Relaxed crystal structures

IrBe4Al (F-43m), relaxed in r2SCAN+rVV10:
{"group": "F-43m", "cell": {"a": 6.084}, "sites": [["Ir", "4a", 0, 0, 0], ["Be", "16e", 0.6251, 0.6251, 0.6251], ["Al", "4c", 0.25, 0.25, 0.25]]}

AlTaO4 (C2/m), relaxed in r2SCAN+rVV10:
{"group": "C2/m", "cell": {"a": 12.105, "b": 3.771, "c": 6.448, "beta": 107.72}, "sites": [["Al", "4i", 0.2009, 0, 0.3209], ["Ta", "4i", 0.1057, 0, 0.7335], ["O", "4i", 0.0577, 0, 0.365], ["O", "4i", 0.1413, 0, 0.0263], ["O", "4i", 0.2627, 0, 0.6425], ["O", "4i", 0.3587, 0, 0.298]]}

TlAlI4 (P21/c), relaxed in r2SCAN+rVV10:
{"group": "P2_1/c", "cell": {"a": 8.001, "b": 7.812, "c": 15.948, "beta": 96.38}, "sites": [["Tl", "4e", 0.2432, 0.008, 0.1399], ["Al", "4e", 0.2554, 0.1414, 0.8607], ["I", "4e", 0.0783, 0.2336, 0.4695], ["I", "4e", 0.0723, 0.1065, 0.7201], ["I", "4e", 0.3604, 0.6528, 0.4117], ["I", "4e", 0.4913, 0.1478, 0.3392]]}

NaAlI4 (Pnma), relaxed in r2SCAN+rVV10:
{"group": "Pnma", "cell": {"a": 14.714, "b": 8.063, "c": 8.014}, "sites": [["Na", "4c", 0.1523, 0.25, 0.0532], ["Al", "4c", 0.3986, 0.25, 0.3026], ["I", "4c", 0.0367, 0.25, 0.3855], ["I", "4c", 0.4483, 0.25, 0.6075], ["I", "8d", 0.2023, 0.4987, 0.7399]]}

CsAlBr4 (Pnma), relaxed in r2SCAN+rVV10:
{"group": "Pnma", "cell": {"a": 12.082, "b": 7.404, "c": 9.791}, "sites": [["Cs", "4c", 0.1811, 0.25, 0.1731], ["Al", "4c", 0.0727, 0.25, 0.6926], ["Br", "4c", 0.2277, 0.25, 0.5555], ["Br", "4c", 0.4101, 0.25, 0.9291], ["Br", "8d", 0.0818, 0.0002, 0.8335]]}

NaAlH4 (I41/a), relaxed in r2SCAN+rVV10:
{"group": "I4_1/a", "origin": 2, "cell": {"a": 4.927, "c": 10.954}, "sites": [["Na", "4a", 0, 0.25, 0.125], ["Al", "4b", 0, 0.25, 0.625], ["H", "16f", 0.1422, 0.012, 0.7062]]}

AlPO4 (P3121), relaxed in r2SCAN+rVV10:
{"group": "P3_121", "cell": {"a": 4.892, "c": 10.89}, "sites": [["Al", "3a", 0.4609, 0, "1/3"], ["P", "3b", 0.4601, 0, "5/6"], ["O", "6c", 0.112, 0.6979, 0.2724], ["O", "6c", 0.1437, 0.7331, 0.7869]]}

KAlF4 (P21/m), relaxed in r2SCAN+rVV10:
{"group": "P2_1/m", "cell": {"a": 6.357, "b": 7.202, "c": 7.294, "beta": 106.68}, "sites": [["K", "2e", 0.4458, 0.25, 0.3622], ["K", "2e", 0.4663, 0.25, 0.8648], ["Al", "2a", 0, 0, 0], ["Al", "2c", 0, 0, 0.5], ["F", "2e", 0.9446, 0.25, 0.9535], ["F", "2e", 0.9543, 0.25, 0.5223], ["F", "4f", 0.0056, 0.0354, 0.2514], ["F", "4f", 0.2862, 0.0334, 0.5786], ["F", "4f", 0.2838, 0.0404, 0.063]]}
